Relaxed surfaces of CsMo3S3 (P63/m)

Miller indices refer to the conventional cell with roughly a = 9.2 Å, c = 4.4 Å. A slab's termination, or an adsorbate's site, needn't be the most stable one. Unless it was free, the lattice is the bulk crystal's, which may come from another functional.

A (10-10) slab (4 Cs, 12 Mo and 12 S atoms), relaxed in r2SCAN+rVV10:
28
Lattice="4.414 0 0 0 9.2524 0 0 0 29.7348" pbc="T T F"
S 1.104 3.534 8.195
Cs 1.104 9.251 8.319
S 3.311 6.402 8.571
Mo 3.311 4.047 9.428
Mo 1.104 5.551 9.638
S 3.311 1.772 10.445
Mo 1.104 3.124 10.648
Mo 3.311 6.134 11.045
S 1.104 7.479 11.25
Mo 3.311 3.7 12.054
Mo 1.104 5.208 12.255
S 1.104 2.861 13.123
Cs 3.311 0.002 13.542
S 3.311 5.709 13.515
Cs 1.104 4.624 16.193
S 1.104 8.17 16.22
S 3.311 1.765 16.612
Mo 3.311 8.67 17.48
Mo 1.104 0.926 17.681
S 3.311 6.4 18.485
Mo 1.104 7.744 18.69
Mo 3.311 1.503 19.087
S 1.104 2.854 19.289
Mo 3.311 8.328 20.097
Mo 1.104 0.579 20.307
S 1.104 7.477 21.164
Cs 3.311 4.628 21.416
S 3.311 1.092 21.54

A (12-30) slab (8 Cs, 24 Mo and 24 S atoms), relaxed in r2SCAN+rVV10:
56
Lattice="4.414 0 0 0 24.4797 0 0 0 31.2148" pbc="T T F"
S 1.104 17.405 8.215
Mo 3.311 17.469 9.519
S 3.311 19.98 9.506
S 3.311 14.999 9.74
Mo 1.104 18.812 10.231
Cs 1.104 22.646 10.192
Mo 1.104 16.188 10.356
S 1.104 1.575 11.335
Mo 3.311 18.899 11.748
Mo 3.311 16.276 11.88
Cs 3.311 12.506 12.041
S 1.104 20.103 12.409
S 3.311 4.16 12.613
S 1.104 15.106 12.623
Mo 1.104 17.623 12.582
Mo 3.311 1.656 12.664
S 3.311 23.669 12.894
Cs 1.104 6.878 13.182
Mo 1.104 3.01 13.348
Mo 1.104 0.387 13.515
S 3.311 17.671 13.94
S 1.104 10.324 14.123
Mo 3.311 3.107 14.867
Mo 3.311 0.475 15.037
Cs 3.311 20.895 15.154
S 1.104 4.325 15.497
Mo 3.311 10.4 15.502
S 3.311 12.896 15.452
Mo 1.104 1.839 15.713
S 3.311 7.915 15.718
S 1.104 23.824 15.763
Cs 1.104 15.824 16.061
Mo 1.104 11.765 16.178
Mo 1.104 9.133 16.348
S 3.311 1.916 17.091
S 1.104 19.048 17.274
Mo 3.311 11.853 17.7
Mo 3.311 9.23 17.866
Cs 3.311 5.362 18.033
S 1.104 13.05 18.321
S 1.104 8.079 18.602
Mo 1.104 10.584 18.551
Mo 3.311 19.096 18.633
S 3.311 21.614 18.592
S 3.311 16.616 18.806
Cs 1.104 24.214 19.174
Mo 1.104 20.444 19.335
Mo 1.104 17.821 19.467
S 3.311 10.665 19.88
Mo 3.311 20.531 20.859
Cs 3.311 14.073 21.022
Mo 3.311 17.908 20.984
S 1.104 21.72 21.475
S 1.104 16.739 21.709
Mo 1.104 19.25 21.696
S 3.311 19.315 23

A (13-40) slab (10 Cs, 30 Mo and 30 S atoms), relaxed in r2SCAN+rVV10 with the first 38 atoms held:
70
Lattice="4.414 0 0 0 33.3602 0 0 0 30.9672" pbc="T T F"
Cs 3.311 21.812 12.52
Mo 1.104 27.173 12.544
S 1.104 11.135 12.635
Mo 1.104 1.149 12.706
S 1.104 24.684 12.82
S 3.311 13.809 13.702
Mo 3.311 3.984 13.817
S 3.311 27.357 13.888
Mo 3.311 11.32 13.978
Cs 1.104 16.68 14.002
Mo 3.311 1.376 14.211
S 1.104 5.24 14.329
S 3.311 8.874 14.416
Mo 1.104 12.737 14.534
Cs 3.311 30.794 14.743
Mo 1.104 2.794 14.766
Mo 1.104 10.13 14.928
S 1.104 20.117 14.857
S 1.104 0.305 15.043
S 3.311 22.79 15.924
Mo 3.311 12.965 16.039
S 3.311 2.979 16.11
Mo 3.311 20.302 16.201
Cs 1.104 25.662 16.224
Mo 3.311 10.358 16.433
S 1.104 14.221 16.551
S 3.311 17.856 16.639
Mo 1.104 21.719 16.756
Cs 3.311 6.415 16.965
Mo 1.104 11.776 16.989
S 1.104 29.099 17.079
Mo 1.104 19.112 17.151
S 1.104 9.287 17.265
S 3.311 31.772 18.147
S 3.311 11.96 18.332
Mo 3.311 21.947 18.261
Cs 1.104 1.283 18.447
Mo 3.311 29.283 18.423
S 1.104 26.51 8.216
S 3.311 29.201 9.241
Mo 3.311 26.702 9.511
Cs 1.104 31.914 9.644
S 3.311 24.254 9.999
Mo 1.104 28.112 10.081
S 1.104 2.139 10.431
Mo 1.104 25.517 10.47
S 3.311 4.84 11.484
Mo 3.311 28.353 11.583
Mo 3.311 2.344 11.746
Cs 1.104 7.672 11.893
Mo 3.311 25.754 11.982
S 1.104 29.623 12.116
S 3.311 33.269 12.19
Mo 1.104 3.751 12.307
Mo 3.311 19.344 18.66
S 1.104 23.187 18.777
S 3.311 26.832 18.851
Mo 1.104 30.702 18.985
Cs 3.311 15.423 19.074
Mo 1.104 20.751 19.221
Mo 1.104 28.102 19.385
S 1.104 18.255 19.483
S 3.311 20.956 20.536
Mo 3.311 30.939 20.497
Mo 3.311 28.344 20.886
S 1.104 32.202 20.968
Cs 3.311 24.542 21.324
Mo 1.104 29.754 21.456
S 1.104 27.255 21.726
S 3.311 29.945 22.751

A (21-30) slab (8 Cs, 24 Mo and 24 S atoms), relaxed in r2SCAN+rVV10 with the first 28 atoms held:
56
Lattice="4.414 0 0 0 24.4797 0 0 0 30.9171" pbc="T T F"
Mo 3.311 7.474 12.5
Mo 1.104 5.983 12.806
Cs 3.311 1.749 12.935
S 1.104 17.635 13.08
S 3.311 9.818 13.383
Mo 1.104 8.485 13.638
S 3.311 14.811 13.641
S 1.104 23.657 14.247
Mo 3.311 5.503 14.251
S 1.104 4.171 14.505
S 3.311 20.833 14.808
Cs 1.104 12.24 14.954
Mo 3.311 8.005 15.082
Mo 1.104 6.514 15.389
Mo 3.311 23.211 15.528
Mo 1.104 21.72 15.835
Cs 3.311 17.485 15.963
S 1.104 8.892 16.109
S 3.311 1.075 16.412
S 3.311 6.068 16.67
Mo 1.104 24.222 16.666
S 1.104 14.914 17.276
Mo 3.311 21.24 17.279
S 1.104 19.908 17.534
S 3.311 12.091 17.837
Cs 1.104 3.497 17.982
Mo 3.311 23.742 18.111
Mo 1.104 22.251 18.417
S 1.104 16.616 8.201
S 3.311 13.823 8.765
Mo 3.311 16.206 9.442
Mo 1.104 14.711 9.764
Cs 3.311 10.628 9.983
S 3.311 18.561 10.333
Mo 1.104 17.203 10.588
S 1.104 7.916 11.224
Mo 3.311 14.245 11.218
S 1.104 12.886 11.491
S 3.311 5.086 11.805
Mo 3.311 16.741 12.037
Cs 1.104 20.734 11.969
Mo 1.104 15.25 12.359
Mo 3.311 14.476 18.558
Cs 3.311 8.991 18.948
Mo 1.104 12.985 18.88
S 1.104 0.16 19.112
S 3.311 16.839 19.426
Mo 1.104 15.48 19.699
S 3.311 21.81 19.693
Mo 3.311 12.522 20.329
S 1.104 11.165 20.584
Cs 1.104 19.097 20.934
Mo 3.311 15.014 21.153
Mo 1.104 13.52 21.475
S 1.104 15.903 22.152
S 3.311 13.11 22.716
